Relaxed structures: HfTi4Te10

One point defect at a time was put into HfTi4Te10: Ti vacancy (site 1 of 2); Ti-on-Te antisite (site 4 of 5); Te vacancy (site 5 of 5). The perfect cell has 45 atoms. Its lattice was held, and the atoms relaxed.

A neutral Ti vacancy (site 1 of 2) in HfTi4Te10 (P-3m1), 45-atom cell, relaxed in r2SCAN+D3(BJ):
{"group": "P31m", "cell": {"a": 6.615, "c": 32.834}, "sites": [["Hf", "1a", 0, 0, 0.0048], ["Hf", "2b", "1/3", "2/3", 0.0046], ["Te", "3c", 0, 0.3281, 0.2516], ["Te", "3c", 0, 0.3326, 0.4474], ["Te", "3c", 0, 0.3333, 0.648], ["Te", "3c", 0, 0.3333, 0.8493], ["Te", "3c", 0, 0.3344, 0.06], ["Te", "3c", 0, 0.6647, 0.3453], ["Te", "3c", 0, 0.6666, 0.5457], ["Te", "3c", 0, 0.6667, 0.747], ["Te", "3c", 0, 0.6671, 0.9494], ["Te", "3c", 0, 0.6735, 0.1566], ["Ti", "1a", 0, 0, 0.3964], ["Ti", "1a", 0, 0, 0.5969], ["Ti", "1a", 0, 0, 0.798], ["Ti", "2b", "1/3", "2/3", 0.2037], ["Ti", "2b", "1/3", "2/3", 0.3967], ["Ti", "2b", "1/3", "2/3", 0.5969], ["Ti", "2b", "1/3", "2/3", 0.798]]}

A neutral Ti vacancy (site 1 of 2) in HfTi4Te10 (P-3m1), 45-atom cell, relaxed in rVV10:
{"group": "P31m", "cell": {"a": 6.699, "c": 33.094}, "sites": [["Hf", "1a", 0, 0, 0.0037], ["Hf", "2b", "1/3", "2/3", 0.0034], ["Te", "3c", 0, 0.3288, 0.252], ["Te", "3c", 0, 0.3326, 0.449], ["Te", "3c", 0, 0.3333, 0.649], ["Te", "3c", 0, 0.3334, 0.8495], ["Te", "3c", 0, 0.3345, 0.0594], ["Te", "3c", 0, 0.6647, 0.3459], ["Te", "3c", 0, 0.6667, 0.5459], ["Te", "3c", 0, 0.6667, 0.7463], ["Te", "3c", 0, 0.6671, 0.9477], ["Te", "3c", 0, 0.6733, 0.1554], ["Ti", "1a", 0, 0, 0.3975], ["Ti", "1a", 0, 0, 0.5976], ["Ti", "1a", 0, 0, 0.7978], ["Ti", "2b", "1/3", "2/3", 0.2032], ["Ti", "2b", "1/3", "2/3", 0.3978], ["Ti", "2b", "1/3", "2/3", 0.5976], ["Ti", "2b", "1/3", "2/3", 0.7978]]}

A neutral Ti-on-Te antisite (site 4 of 5) in HfTi4Te10 (P-3m1), 45-atom cell, relaxed in r2SCAN+D3(BJ):
{"group": "P31m", "cell": {"a": 6.615, "c": 32.834}, "sites": [["Hf", "3c", 0, 0.6667, 0.997], ["Te", "1a", 0, 0, 0.052], ["Te", "1a", 0, 0, 0.2533], ["Te", "1a", 0, 0, 0.4531], ["Te", "1a", 0, 0, 0.8435], ["Te", "2b", "1/3", "2/3", 0.052], ["Te", "2b", "1/3", "2/3", 0.2533], ["Te", "2b", "1/3", "2/3", 0.4533], ["Te", "2b", "1/3", "2/3", 0.6525], ["Te", "2b", "1/3", "2/3", 0.843], ["Te", "3c", 0, 0.3246, 0.5511], ["Te", "3c", 0, 0.3332, 0.3511], ["Te", "3c", 0, 0.3333, 0.1511], ["Te", "3c", 0, 0.3336, 0.9418], ["Te", "3c", 0, 0.3409, 0.7408], ["Ti", "1a", 0, 0, 0.6996], ["Ti", "3c", 0, 0.6493, 0.6002], ["Ti", "3c", 0, 0.6663, 0.402], ["Ti", "3c", 0, 0.6667, 0.2023], ["Ti", "3c", 0, 0.6683, 0.7929]]}

A neutral Ti-on-Te antisite (site 4 of 5) in HfTi4Te10 (P-3m1), 45-atom cell, relaxed in rVV10:
{"group": "P31m", "cell": {"a": 6.699, "c": 33.094}, "sites": [["Hf", "3c", 0, 0.6668, 0.9979], ["Te", "1a", 0, 0, 0.0535], ["Te", "1a", 0, 0, 0.2534], ["Te", "1a", 0, 0, 0.4522], ["Te", "1a", 0, 0, 0.8457], ["Te", "2b", "1/3", "2/3", 0.0535], ["Te", "2b", "1/3", "2/3", 0.2535], ["Te", "2b", "1/3", "2/3", 0.4526], ["Te", "2b", "1/3", "2/3", 0.6517], ["Te", "2b", "1/3", "2/3", 0.8449], ["Te", "3c", 0, 0.3212, 0.5492], ["Te", "3c", 0, 0.3331, 0.3496], ["Te", "3c", 0, 0.3333, 0.1505], ["Te", "3c", 0, 0.3336, 0.9422], ["Te", "3c", 0, 0.3428, 0.7418], ["Ti", "1a", 0, 0, 0.7016], ["Ti", "3c", 0, 0.6423, 0.5985], ["Ti", "3c", 0, 0.666, 0.4008], ["Ti", "3c", 0, 0.6666, 0.202], ["Ti", "3c", 0, 0.6697, 0.7945]]}

A neutral Te vacancy (site 5 of 5) in HfTi4Te10 (P-3m1), 45-atom cell, relaxed in r2SCAN+D3(BJ):
{"group": "P31m", "cell": {"a": 6.615, "c": 32.834}, "sites": [["Hf", "3c", 0, 0.6662, 0.0011], ["Te", "1a", 0, 0, 0.0559], ["Te", "1a", 0, 0, 0.2546], ["Te", "1a", 0, 0, 0.4517], ["Te", "1a", 0, 0, 0.6484], ["Te", "2b", "1/3", "2/3", 0.056], ["Te", "2b", "1/3", "2/3", 0.2546], ["Te", "2b", "1/3", "2/3", 0.4517], ["Te", "2b", "1/3", "2/3", 0.6492], ["Te", "2b", "1/3", "2/3", 0.8493], ["Te", "3c", 0, 0.3067, 0.7464], ["Te", "3c", 0, 0.3327, 0.9458], ["Te", "3c", 0, 0.333, 0.5471], ["Te", "3c", 0, 0.3333, 0.1527], ["Te", "3c", 0, 0.3333, 0.3499], ["Ti", "3c", 0, 0.6148, 0.7947], ["Ti", "3c", 0, 0.6655, 0.5978], ["Ti", "3c", 0, 0.6666, 0.4007], ["Ti", "3c", 0, 0.6667, 0.2037]]}

A neutral Te vacancy (site 5 of 5) in HfTi4Te10 (P-3m1), 45-atom cell, relaxed in rVV10:
{"group": "P31m", "cell": {"a": 6.699, "c": 33.094}, "sites": [["Hf", "3c", 0, 0.6661, 0.001], ["Te", "1a", 0, 0, 0.0564], ["Te", "1a", 0, 0, 0.2549], ["Te", "1a", 0, 0, 0.452], ["Te", "1a", 0, 0, 0.6487], ["Te", "2b", "1/3", "2/3", 0.0565], ["Te", "2b", "1/3", "2/3", 0.2549], ["Te", "2b", "1/3", "2/3", 0.452], ["Te", "2b", "1/3", "2/3", 0.6497], ["Te", "2b", "1/3", "2/3", 0.8501], ["Te", "3c", 0, 0.3071, 0.7463], ["Te", "3c", 0, 0.3326, 0.9452], ["Te", "3c", 0, 0.3329, 0.5466], ["Te", "3c", 0, 0.3333, 0.1522], ["Te", "3c", 0, 0.3333, 0.3493], ["Ti", "3c", 0, 0.6139, 0.7951], ["Ti", "3c", 0, 0.6653, 0.5978], ["Ti", "3c", 0, 0.6666, 0.4007], ["Ti", "3c", 0, 0.6666, 0.2036]]}
